Relaxed structures from a DFT study of these cases:
- RuO4 adsorbed on a full inhibitor layer of trichloro(propyl)silane (bound by Si(nPr)Cl3 + H* → SiC3H7Cl2* + HCl; 2.6 per nm²) on amorphous Si3N4 with 4.3 NH2 and 4.3 NH per nm²
- the reaction [C3H6Cl2Si]H* + RuO4 → [C3H6Cl2Si]ORuO2(OH)* at a full inhibitor layer of trichloro(propyl)silane (bound by Si(nPr)Cl3 + H* → SiC3H7Cl2* + HCl; 2.6 per nm²) on amorphous Si3N4 with 4.3 NH2 and 4.3 NH per nm²
- the reaction RuO4 → RuO4* (in which the surface's Si-N bond parts) at a full inhibitor layer of trichloro(propyl)silane (bound by Si(nPr)Cl3 + H* → SiC3H7Cl2* + HCl; 2.6 per nm²) on amorphous Si3N4 with 4.3 NH2 and 4.3 NH per nm²
- RuO4 adsorbed on a full inhibitor layer of trichloro(propyl)silane (bound by Si(nPr)Cl3 + H* → SiC3H7Cl2* + HCl; 2.6 per nm²), less one molecule per cell, on amorphous Si3N4 with 4.3 NH2 and 4.3 NH per nm²
- the reaction [C3H6Cl2Si]H* + RuO4 → [C3H6Cl2Si]ORuO2(OH)* at a full inhibitor layer of trichloro(propyl)silane (bound by Si(nPr)Cl3 + H* → SiC3H7Cl2* + HCl; 2.6 per nm²), less one molecule per cell, on amorphous Si3N4 with 4.3 NH2 and 4.3 NH per nm²
- the reaction RuO4 → RuO4* (in which the surface's Si-N bond parts) at a full inhibitor layer of trichloro(propyl)silane (bound by Si(nPr)Cl3 + H* → SiC3H7Cl2* + HCl; 2.6 per nm²), less one molecule per cell, on amorphous Si3N4 with 4.3 NH2 and 4.3 NH per nm²

They can include metastable forms and reference structures, such as a clean host or a free molecule. Learned potentials proposed many of the starting structures, and made any amorphous part.

A slab (C6Cl4H40N46O4RuSi33), relaxed in r2SCAN+rVV10 with the first 39 atoms held:
134
Lattice="10.7284 0 0 0.5929 10.8538 0 0 0 27.5" pbc="T T F"
H 2.188 4.547 6
H 5.754 2.33 6.18
H 10.494 4.261 6.169
H 3.997 7.335 6.398
H 6.981 8.052 6.417
H 3.483 2.948 6.589
H 6.258 10.457 6.727
H 5.228 4.859 6.786
Si 1.007 4.577 6.898
H 1.956 8.568 7.009
H 10.335 1.802 7.178
N 3.734 6.919 7.282
Si 5.192 1.868 7.478
N 3.711 2.662 7.536
N 8.811 6.255 7.483
H 2.967 10.382 7.474
N 5.474 0.144 7.553
H 8.732 0.884 7.605
H 11.187 8.916 7.608
N 0.959 6.191 7.706
Si 7.428 7.49 7.714
N 8.138 0.096 7.828
Si 4.791 5.75 7.882
Si 2.231 7.385 7.867
N 10.335 8.554 8.019
N 1.193 3.546 8.275
Si 10.277 6.88 8.401
N 3.258 10.443 8.433
Si 10.619 2.415 8.501
N 6.178 6.616 8.522
Si 6.697 0.455 8.707
N 6.376 2.136 8.839
Si 2.889 3.427 8.774
Si 9.291 9.658 8.783
Si 8.696 4.95 8.914
N 7.897 8.588 8.904
N 9.094 3.269 8.985
N 3.942 4.813 9.137
N 2.371 7.853 9.543
Si 2.262 0.8 9.614
N 0.541 1.14 9.559
Si 3.48 9.263 9.635
Si 7.491 3.034 9.838
N 9.798 5.966 9.789
N 7.271 4.743 9.883
N 3.077 2.267 10.002
N 4.98 8.649 10.03
Si 6.643 8.914 10.04
Si 6.425 6.202 10.216
N 7.102 10.531 10.339
N 9.647 10.522 10.308
Si 3.92 5.088 10.827
N 3.411 10.563 10.808
Si 10.526 0.266 10.891
Si 1.966 7.059 11.104
N 7.036 7.589 11.097
N 5.002 6.288 11.215
N 2.293 5.338 11.277
N 7.766 2.481 11.465
Si 10.021 5.746 11.453
Si 8.424 10.334 11.499
Si 3.647 2.451 11.631
N 4.639 3.794 11.636
Si 4.708 7.935 11.633
N 0.967 9.669 11.593
N 10.517 4.113 11.816
N 11.11 7.05 11.763
N 3.027 7.992 12.15
N 4.734 1.258 12.216
N 10.473 1.351 12.264
Si 9.425 2.772 12.278
N 8.953 8.857 12.348
Si 4.374 10.698 12.254
Si 1.45 4.257 12.396
Si 10.622 8.573 12.39
Si 6.439 1.755 12.534
N 8.704 6.018 12.511
N 2.215 2.694 12.593
H 4.962 4.074 12.558
Si 7.897 7.507 12.562
N 5.279 9.269 12.615
Si 2.139 9.365 12.835
N 7.389 0.384 12.87
Si 1.256 1.391 13.236
H 8.598 5.329 13.248
N 2.936 10.821 13.317
H 5.305 9.096 13.615
H 7.946 10.718 13.734
N 6.228 2.756 13.939
N 9.018 3.226 13.905
N 0.851 8.769 13.881
H 7.006 3.411 14.047
N 1.494 4.957 13.97
O 4.242 5.799 13.981
N 7.031 7.508 14.061
H 1.106 5.873 14.153
H 9.825 3.619 14.38
H 8.66 2.487 14.5
H 7.018 8.391 14.559
H 7.384 6.817 14.714
N 0.761 1.776 14.837
H 1.381 4.347 14.769
H 10.606 1.382 15.137
H 3.321 3.042 15.159
O 4.214 8.307 15.184
Si 5.607 2.255 15.449
Ru 4.284 6.632 15.448
Cl 5.372 0.191 15.524
H 1.454 1.588 15.549
Si 11.11 8.883 15.487
Cl 9.556 10.264 15.729
C 4.003 2.974 16.015
Cl 10.21 7.1 16.067
H 2.421 9.994 16.181
H 4.233 4.003 16.306
O 2.864 6.201 16.261
O 5.615 6.164 16.381
C 1.715 9.328 16.69
H 3.009 1.274 16.9
Cl 7.035 2.722 16.868
H 2.259 8.396 16.883
H 1.432 3.279 17.082
C 3.356 2.266 17.21
H 0.237 0.069 17.844
C 2.213 3.071 17.818
H 4.111 2.077 17.98
C 1.253 9.929 18.021
H 2.573 4.034 18.186
H 11.168 9.328 18.439
H 3.22 10.611 18.64
H 1.755 2.538 18.653
C 2.391 10.017 19.031
H 2.781 9.023 19.262
H 2.059 10.473 19.966

A slab (C6Cl4H40N46O4RuSi33), relaxed in r2SCAN+rVV10 with the first 39 atoms held:
134
Lattice="10.7284 0 0 0.5929 10.8538 0 0 0 27.5" pbc="T T F"
H 2.188 4.547 6
H 5.754 2.33 6.18
H 10.494 4.261 6.169
H 3.997 7.335 6.398
H 6.981 8.052 6.417
H 3.483 2.948 6.589
H 6.258 10.457 6.727
H 5.228 4.859 6.786
Si 1.007 4.577 6.898
H 1.956 8.568 7.009
H 10.335 1.802 7.178
N 3.734 6.919 7.282
Si 5.192 1.868 7.478
N 3.711 2.662 7.536
N 8.811 6.255 7.483
H 2.967 10.382 7.474
N 5.474 0.144 7.553
H 8.732 0.884 7.605
H 11.187 8.916 7.608
N 0.959 6.191 7.706
Si 7.428 7.49 7.714
N 8.138 0.096 7.828
Si 4.791 5.75 7.882
Si 2.231 7.385 7.867
N 10.335 8.554 8.019
N 1.193 3.546 8.275
Si 10.277 6.88 8.401
N 3.258 10.443 8.433
Si 10.619 2.415 8.501
N 6.178 6.616 8.522
Si 6.697 0.455 8.707
N 6.376 2.136 8.839
Si 2.889 3.427 8.774
Si 9.291 9.658 8.783
Si 8.696 4.95 8.914
N 7.897 8.588 8.904
N 9.094 3.269 8.985
N 3.942 4.813 9.137
N 2.371 7.853 9.543
Si 2.262 0.8 9.614
N 0.541 1.14 9.557
Si 3.48 9.263 9.637
Si 7.491 3.034 9.836
N 9.798 5.965 9.788
N 7.271 4.744 9.884
N 3.077 2.267 10.003
N 4.98 8.653 10.036
Si 6.643 8.915 10.04
Si 6.423 6.203 10.216
N 7.101 10.531 10.34
N 9.645 10.524 10.305
Si 3.921 5.087 10.826
N 3.408 10.563 10.811
Si 10.524 0.267 10.887
Si 1.968 7.059 11.102
N 7.03 7.592 11.102
N 5.001 6.288 11.214
N 2.294 5.338 11.277
N 7.766 2.475 11.459
Si 10.025 5.746 11.453
Si 8.425 10.336 11.5
Si 3.645 2.449 11.633
N 4.637 3.792 11.633
Si 4.71 7.936 11.637
N 0.965 9.67 11.587
N 10.521 4.113 11.817
N 11.112 7.051 11.756
N 3.028 7.992 12.149
N 4.732 1.256 12.222
N 10.469 1.351 12.26
Si 9.423 2.772 12.273
N 8.955 8.858 12.342
Si 4.371 10.697 12.257
Si 1.453 4.258 12.396
Si 10.622 8.572 12.385
Si 6.44 1.755 12.53
N 8.712 6.022 12.513
N 2.214 2.694 12.594
H 4.967 4.07 12.553
Si 7.9 7.508 12.562
N 5.271 9.266 12.635
Si 2.137 9.366 12.826
N 7.389 0.384 12.872
Si 1.249 1.397 13.236
H 8.584 5.32 13.234
N 2.93 10.823 13.32
H 5.25 9.093 13.637
H 7.939 10.718 13.736
N 6.23 2.777 13.916
N 9.002 3.244 13.891
N 0.853 8.764 13.873
H 7.002 3.443 14.004
N 1.519 4.975 13.964
O 4.286 5.811 13.975
H 1.178 5.915 14.115
N 7.049 7.495 14.07
H 9.814 3.617 14.371
H 8.632 2.511 14.486
H 6.955 8.392 14.532
H 7.478 6.868 14.742
N 0.702 1.799 14.812
H 1.329 4.389 14.766
H 10.572 1.354 15.11
H 3.595 3.723 15.294
O 4.379 8.271 15.293
Si 5.616 2.327 15.443
Ru 4.388 6.582 15.472
Si 11.158 8.881 15.492
Cl 5.533 0.252 15.641
H 1.375 1.75 15.564
H 3.286 2.03 15.576
Cl 9.579 10.225 15.757
C 3.906 2.872 15.906
H 2.486 10.018 15.999
Cl 10.321 7.086 16.127
O 2.966 6.173 16.293
O 5.705 6.014 16.367
C 1.818 9.391 16.604
Cl 6.995 2.97 16.835
H 2.382 8.48 16.832
H 1.739 4.072 17.173
C 3.69 3.142 17.399
H 1.674 2.357 17.613
H 0.312 0.173 17.675
H 4.237 4.047 17.678
C 2.22 3.292 17.768
C 1.455 10.109 17.905
H 4.133 2.334 17.992
H 2.809 0.178 18.135
H 0.771 9.492 18.496
C 2.696 10.44 18.724
H 2.104 3.559 18.82
H 3.216 9.53 19.032
H 1.852 0.153 19.622

A slab (C6Cl4H40N46Si33), relaxed in r2SCAN+rVV10 with the first 39 atoms held:
129
Lattice="10.7284 0 0 0.5929 10.8538 0 0 0 27.5" pbc="T T F"
H 2.188 4.547 6
H 5.754 2.33 6.18
H 10.494 4.261 6.169
H 3.997 7.335 6.398
H 6.981 8.052 6.417
H 3.483 2.948 6.589
H 6.258 10.457 6.727
H 5.228 4.859 6.786
Si 1.007 4.577 6.898
H 1.956 8.568 7.009
H 10.335 1.802 7.178
N 3.734 6.919 7.282
Si 5.192 1.868 7.478
N 3.711 2.662 7.536
N 8.811 6.255 7.483
H 2.967 10.382 7.474
N 5.474 0.144 7.553
H 8.732 0.884 7.605
H 11.187 8.916 7.608
N 0.959 6.191 7.706
Si 7.428 7.49 7.714
N 8.138 0.096 7.828
Si 4.791 5.75 7.882
Si 2.231 7.385 7.867
N 10.335 8.554 8.019
N 1.193 3.546 8.275
Si 10.277 6.88 8.401
N 3.258 10.443 8.433
Si 10.619 2.415 8.501
N 6.178 6.616 8.522
Si 6.697 0.455 8.707
N 6.376 2.136 8.839
Si 2.889 3.427 8.774
Si 9.291 9.658 8.783
Si 8.696 4.95 8.914
N 7.897 8.588 8.904
N 9.094 3.269 8.985
N 3.942 4.813 9.137
N 2.371 7.853 9.543
Si 2.266 0.795 9.619
N 0.544 1.14 9.557
Si 3.488 9.259 9.628
Si 7.494 3.031 9.838
N 9.791 5.973 9.784
N 7.273 4.741 9.889
N 3.077 2.267 10.007
N 4.98 8.621 9.999
Si 6.639 8.916 10.041
Si 6.426 6.201 10.22
N 7.099 10.532 10.341
N 9.641 10.53 10.309
Si 3.919 5.09 10.826
N 3.434 10.557 10.809
Si 10.525 0.273 10.886
Si 1.97 7.052 11.094
N 7.034 7.592 11.108
N 5.011 6.28 11.248
N 2.292 5.332 11.265
Si 10.026 5.741 11.439
N 7.776 2.468 11.462
Si 8.422 10.341 11.505
Si 3.639 2.451 11.639
N 4.63 3.794 11.633
Si 4.706 7.941 11.618
N 0.974 9.671 11.562
N 0.385 7.047 11.75
N 10.518 4.109 11.78
N 3.031 7.987 12.135
N 4.735 1.274 12.246
N 10.475 1.349 12.265
Si 9.437 2.777 12.274
Si 4.384 10.702 12.269
Si 1.432 4.258 12.396
Si 10.636 8.576 12.367
N 8.97 8.867 12.352
Si 6.448 1.762 12.535
H 5.018 4.051 12.534
N 8.708 6.015 12.497
N 2.212 2.702 12.609
Si 7.927 7.516 12.553
N 5.255 9.271 12.594
Si 2.151 9.37 12.796
N 7.372 0.376 12.885
Si 1.252 1.39 13.248
H 8.673 5.397 13.3
N 2.934 10.824 13.306
H 5.792 9.124 13.443
N 0.865 8.773 13.847
H 7.93 10.711 13.751
N 6.282 2.823 13.898
N 9.068 3.239 13.907
H 7.121 3.409 13.99
N 1.342 4.939 13.962
H 1.129 5.917 14.096
N 7.093 7.693 14.055
H 9.885 3.676 14.333
H 6.528 6.922 14.385
H 8.767 2.496 14.527
H 1.906 4.571 14.71
H 7.671 8.027 14.818
N 0.773 1.723 14.859
H 3.294 3.066 14.957
H 10.622 1.334 15.169
Si 5.574 2.479 15.406
Si 0.514 8.851 15.478
Cl 5.235 0.446 15.641
H 1.478 1.542 15.561
H 4.182 4.425 15.618
C 3.985 3.354 15.76
H 2.621 9.93 15.928
Cl 9.712 10.231 15.868
Cl 10.365 7.078 16.116
C 2.004 9.232 16.508
H 2.578 8.297 16.558
H 1.348 3.774 16.69
Cl 6.95 3.023 16.849
C 3.37 3.106 17.141
H 3.103 2.047 17.232
H 2.4 5.037 17.339
C 2.147 3.975 17.409
H 1.246 10.738 17.846
H 4.124 3.288 17.913
C 1.76 9.775 17.917
H 3.759 10.582 18.164
H 1.747 3.797 18.408
H 1.08 9.11 18.46
C 3.058 9.935 18.698
H 3.549 8.969 18.839
H 2.881 10.369 19.683

A slab (C6Cl4H40N46Si33), relaxed in r2SCAN+rVV10 with the first 39 atoms held:
129
Lattice="10.7284 0 0 0.5929 10.8538 0 0 0 27.5" pbc="T T F"
H 2.188 4.547 6
H 5.754 2.33 6.18
H 10.494 4.261 6.169
H 3.997 7.335 6.398
H 6.981 8.052 6.417
H 3.483 2.948 6.589
H 6.258 10.457 6.727
H 5.228 4.859 6.786
Si 1.007 4.577 6.898
H 1.956 8.568 7.009
H 10.335 1.802 7.178
N 3.734 6.919 7.282
Si 5.192 1.868 7.478
N 3.711 2.662 7.536
N 8.811 6.255 7.483
H 2.967 10.382 7.474
N 5.474 0.144 7.553
H 8.732 0.884 7.605
H 11.187 8.916 7.608
N 0.959 6.191 7.706
Si 7.428 7.49 7.714
N 8.138 0.096 7.828
Si 4.791 5.75 7.882
Si 2.231 7.385 7.867
N 10.335 8.554 8.019
N 1.193 3.546 8.275
Si 10.277 6.88 8.401
N 3.258 10.443 8.433
Si 10.619 2.415 8.501
N 6.178 6.616 8.522
Si 6.697 0.455 8.707
N 6.376 2.136 8.839
Si 2.889 3.427 8.774
Si 9.291 9.658 8.783
Si 8.696 4.95 8.914
N 7.897 8.588 8.904
N 9.094 3.269 8.985
N 3.942 4.813 9.137
N 2.371 7.853 9.543
Si 2.265 0.795 9.619
N 0.543 1.141 9.56
Si 3.486 9.26 9.63
Si 7.494 3.032 9.837
N 9.797 5.963 9.787
N 7.272 4.742 9.888
N 3.08 2.263 9.999
N 4.979 8.624 10.001
Si 6.638 8.917 10.041
Si 6.426 6.202 10.22
N 7.097 10.533 10.342
N 9.64 10.529 10.31
Si 3.92 5.093 10.825
N 3.426 10.557 10.811
Si 10.522 0.271 10.886
Si 1.966 7.058 11.09
N 7.034 7.594 11.107
N 5.012 6.281 11.248
N 2.29 5.339 11.256
Si 10.03 5.74 11.448
N 7.774 2.467 11.46
Si 8.42 10.344 11.506
Si 3.642 2.45 11.63
N 4.63 3.794 11.628
Si 4.704 7.942 11.619
N 0.97 9.672 11.567
N 11.11 7.055 11.74
N 10.524 4.111 11.823
N 3.029 7.989 12.133
N 4.732 1.269 12.239
N 10.47 1.346 12.269
Si 9.434 2.773 12.278
Si 4.377 10.703 12.273
Si 1.461 4.269 12.4
Si 10.632 8.576 12.369
N 8.967 8.87 12.361
Si 6.44 1.763 12.534
H 5.003 4.05 12.536
N 8.71 6.02 12.501
N 2.21 2.694 12.584
Si 7.922 7.518 12.555
N 5.25 9.273 12.597
Si 2.147 9.369 12.797
N 7.37 0.381 12.889
Si 1.253 1.398 13.234
H 8.654 5.391 13.294
N 2.923 10.825 13.312
H 5.788 9.132 13.447
H 7.904 10.701 13.745
N 0.867 8.762 13.847
N 6.258 2.829 13.89
N 9.025 3.21 13.91
N 1.596 5.024 13.93
H 7.086 3.429 13.979
H 1.321 5.992 14.025
N 7.077 7.691 14.053
H 6.464 6.942 14.348
H 9.832 3.603 14.384
H 8.688 2.453 14.496
N 0.784 1.812 14.84
H 1.36 4.499 14.76
H 7.663 7.961 14.836
H 3.285 3.164 14.992
H 10.676 1.358 15.187
Si 5.559 2.491 15.406
H 1.52 1.687 15.525
Si 0.529 8.83 15.482
Cl 5.21 0.458 15.628
H 4.214 4.463 15.678
C 3.997 3.392 15.794
H 2.596 9.961 15.935
Cl 9.749 10.226 15.885
Cl 10.376 7.055 16.112
H 2.643 8.295 16.473
C 2.028 9.206 16.496
Cl 6.968 3.003 16.836
H 1.341 3.714 16.778
C 3.397 3.124 17.177
H 3.154 2.059 17.272
H 2.371 5.03 17.345
C 2.157 3.964 17.461
H 4.153 3.322 17.944
C 1.815 9.664 17.939
H 1.241 10.596 17.941
H 3.765 10.594 18.141
H 1.794 3.802 18.478
H 1.204 8.933 18.478
H 3.7 8.935 18.727
C 3.138 9.87 18.668
H 2.983 10.233 19.686

A slab (C6Cl4H40N46Si33), relaxed in r2SCAN+rVV10 with the first 39 atoms held:
129
Lattice="10.7284 0 0 0.5929 10.8538 0 0 0 27.5" pbc="T T F"
H 2.188 4.547 6
H 5.754 2.33 6.18
H 10.494 4.261 6.169
H 3.997 7.335 6.398
H 6.981 8.052 6.417
H 3.483 2.948 6.589
H 6.258 10.457 6.727
H 5.228 4.859 6.786
Si 1.007 4.577 6.898
H 1.956 8.568 7.009
H 10.335 1.802 7.178
N 3.734 6.919 7.282
Si 5.192 1.868 7.478
N 3.711 2.662 7.536
N 8.811 6.255 7.483
H 2.967 10.382 7.474
N 5.474 0.144 7.553
H 8.732 0.884 7.605
H 11.187 8.916 7.608
N 0.959 6.191 7.706
Si 7.428 7.49 7.714
N 8.138 0.096 7.828
Si 4.791 5.75 7.882
Si 2.231 7.385 7.867
N 10.335 8.554 8.019
N 1.193 3.546 8.275
Si 10.277 6.88 8.401
N 3.258 10.443 8.433
Si 10.619 2.415 8.501
N 6.178 6.616 8.522
Si 6.697 0.455 8.707
N 6.376 2.136 8.839
Si 2.889 3.427 8.774
Si 9.291 9.658 8.783
Si 8.696 4.95 8.914
N 7.897 8.588 8.904
N 9.094 3.269 8.985
N 3.942 4.813 9.137
N 2.371 7.853 9.543
Si 2.264 0.795 9.618
N 0.541 1.139 9.561
Si 3.485 9.261 9.63
Si 7.495 3.03 9.836
N 9.799 5.962 9.787
N 7.271 4.74 9.886
N 3.081 2.262 9.998
N 4.977 8.623 10.003
Si 6.636 8.917 10.039
Si 6.425 6.201 10.218
N 7.099 10.532 10.343
N 9.643 10.52 10.314
Si 3.919 5.095 10.824
N 3.425 10.558 10.811
Si 10.523 0.268 10.89
Si 1.963 7.059 11.091
N 7.036 7.593 11.1
N 5.012 6.283 11.25
N 2.288 5.341 11.251
Si 10.029 5.738 11.448
N 7.777 2.463 11.458
Si 8.421 10.338 11.51
Si 3.644 2.448 11.627
N 4.627 3.795 11.626
Si 4.699 7.943 11.62
N 0.969 9.672 11.585
N 11.107 7.054 11.748
N 10.525 4.111 11.824
N 3.025 7.986 12.14
N 4.734 1.269 12.239
N 10.469 1.346 12.268
Si 9.434 2.772 12.276
Si 4.374 10.703 12.272
Si 1.464 4.265 12.392
Si 10.629 8.575 12.379
N 8.962 8.865 12.371
Si 6.443 1.763 12.533
H 5.006 4.046 12.533
N 8.697 6.01 12.489
N 2.21 2.69 12.579
Si 7.914 7.51 12.55
N 5.245 9.272 12.598
Si 2.146 9.364 12.816
N 7.372 0.379 12.893
Si 1.253 1.398 13.233
H 8.655 5.393 13.292
N 2.924 10.824 13.316
H 5.791 9.136 13.444
H 7.89 10.697 13.745
N 6.265 2.846 13.875
N 9.027 3.211 13.908
N 1.615 5.023 13.92
N 0.866 8.754 13.866
H 7.091 3.45 13.954
H 1.322 5.987 13.999
N 7.041 7.665 14.034
H 6.381 6.935 14.275
H 9.84 3.59 14.384
H 8.68 2.457 14.491
H 1.356 4.504 14.747
N 0.781 1.819 14.835
H 7.623 7.858 14.84
H 3.289 3.143 14.964
H 10.683 1.347 15.181
Si 5.574 2.521 15.396
H 1.519 1.685 15.516
Si 11.179 8.637 15.48
Cl 5.278 0.481 15.636
H 4.184 4.463 15.649
C 3.991 3.389 15.77
Cl 10.082 6.889 15.784
Cl 9.819 10.131 16.011
H 3.022 10.291 16.006
H 2.541 7.842 16.35
H 1.34 3.73 16.749
C 1.842 8.614 16.7
Cl 6.97 3.077 16.822
C 2.588 9.929 16.944
C 3.388 3.11 17.149
H 3.135 2.046 17.228
H 1.872 10.69 17.274
C 2.154 3.957 17.442
H 2.381 5.022 17.35
H 1.429 8.239 17.644
H 4.425 9.034 17.669
H 4.143 3.292 17.92
C 3.681 9.765 17.994
H 4.204 10.704 18.18
H 1.782 3.779 18.453
H 3.26 9.416 18.94

A slab (C6Cl4H40N46O4RuSi33), relaxed in r2SCAN+rVV10 with the first 39 atoms held:
134
Lattice="10.7284 0 0 0.5929 10.8538 0 0 0 27.5" pbc="T T F"
H 2.188 4.547 6
H 5.754 2.33 6.18
H 10.494 4.261 6.169
H 3.997 7.335 6.398
H 6.981 8.052 6.417
H 3.483 2.948 6.589
H 6.258 10.457 6.727
H 5.228 4.859 6.786
Si 1.007 4.577 6.898
H 1.956 8.568 7.009
H 10.335 1.802 7.178
N 3.734 6.919 7.282
Si 5.192 1.868 7.478
N 3.711 2.662 7.536
N 8.811 6.255 7.483
H 2.967 10.382 7.474
N 5.474 0.144 7.553
H 8.732 0.884 7.605
H 11.187 8.916 7.608
N 0.959 6.191 7.706
Si 7.428 7.49 7.714
N 8.138 0.096 7.828
Si 4.791 5.75 7.882
Si 2.231 7.385 7.867
N 10.335 8.554 8.019
N 1.193 3.546 8.275
Si 10.277 6.88 8.401
N 3.258 10.443 8.433
Si 10.619 2.415 8.501
N 6.178 6.616 8.522
Si 6.697 0.455 8.707
N 6.376 2.136 8.839
Si 2.889 3.427 8.774
Si 9.291 9.658 8.783
Si 8.696 4.95 8.914
N 7.897 8.588 8.904
N 9.094 3.269 8.985
N 3.942 4.813 9.137
N 2.371 7.853 9.543
Si 2.265 0.796 9.618
N 0.543 1.142 9.563
Si 3.486 9.26 9.632
Si 7.492 3.032 9.837
N 9.8 5.963 9.786
N 7.272 4.742 9.888
N 3.085 2.262 9.996
N 4.979 8.625 10.008
Si 6.638 8.915 10.043
Si 6.426 6.203 10.219
N 7.099 10.531 10.342
N 9.64 10.525 10.313
Si 3.921 5.095 10.825
N 3.424 10.559 10.812
Si 10.521 0.271 10.89
Si 1.964 7.059 11.088
N 7.043 7.589 11.102
N 5.012 6.284 11.249
N 2.289 5.34 11.251
Si 10.035 5.74 11.447
N 7.768 2.468 11.463
Si 8.418 10.342 11.508
Si 3.646 2.446 11.626
N 4.628 3.797 11.636
Si 4.695 7.941 11.626
N 0.967 9.675 11.582
N 11.11 7.057 11.747
N 10.53 4.109 11.811
N 3.02 7.994 12.126
N 4.736 1.266 12.229
N 10.464 1.347 12.271
Si 9.434 2.779 12.272
Si 4.376 10.702 12.272
Si 1.466 4.257 12.386
Si 10.628 8.576 12.374
N 8.962 8.869 12.368
Si 6.437 1.761 12.534
N 8.716 6.018 12.499
N 2.212 2.681 12.572
H 4.964 4.064 12.556
Si 7.921 7.511 12.553
N 5.255 9.273 12.595
Si 2.149 9.366 12.808
N 7.368 0.381 12.893
Si 1.252 1.398 13.232
H 8.646 5.376 13.281
N 2.923 10.823 13.318
H 5.723 9.105 13.481
H 7.887 10.686 13.738
N 6.256 2.824 13.908
N 9.025 3.247 13.892
H 7.039 3.487 13.938
N 1.619 4.985 13.921
N 0.862 8.768 13.865
H 1.408 5.965 14.043
N 7.067 7.653 14.048
H 6.458 6.891 14.317
H 9.838 3.637 14.359
H 8.674 2.51 14.494
N 0.771 1.836 14.825
H 1.423 4.452 14.755
H 7.632 7.929 14.843
O 4.024 7.227 14.914
H 10.652 1.414 15.182
H 1.5 1.755 15.523
Si 5.751 2.429 15.477
Si 11.2 8.841 15.482
Cl 5.042 0.498 15.569
H 3.529 3.502 15.619
Cl 9.567 10.091 15.838
O 5.042 4.824 16.145
Cl 10.442 6.986 16.111
H 2.788 9.089 16.225
C 4.428 3.538 16.251
Ru 4.125 6.451 16.405
C 1.817 9.382 16.639
H 1.808 10.478 16.595
O 2.553 5.462 16.715
Cl 7.366 2.537 16.764
H 1.785 6.055 16.785
H 2.883 1.402 17.289
H 1.96 2.919 17.425
C 4.088 3.16 17.701
C 2.806 2.353 17.822
O 4.645 7.133 17.846
C 1.667 8.923 18.093
H 4.92 2.622 18.166
H 1.817 7.84 18.157
H 3.983 4.094 18.258
H 0.641 9.098 18.433
H 3.673 9.486 18.691
H 2.596 2.121 18.867
C 2.644 9.623 19.028
H 2.439 10.694 19.062
H 2.567 9.232 20.043
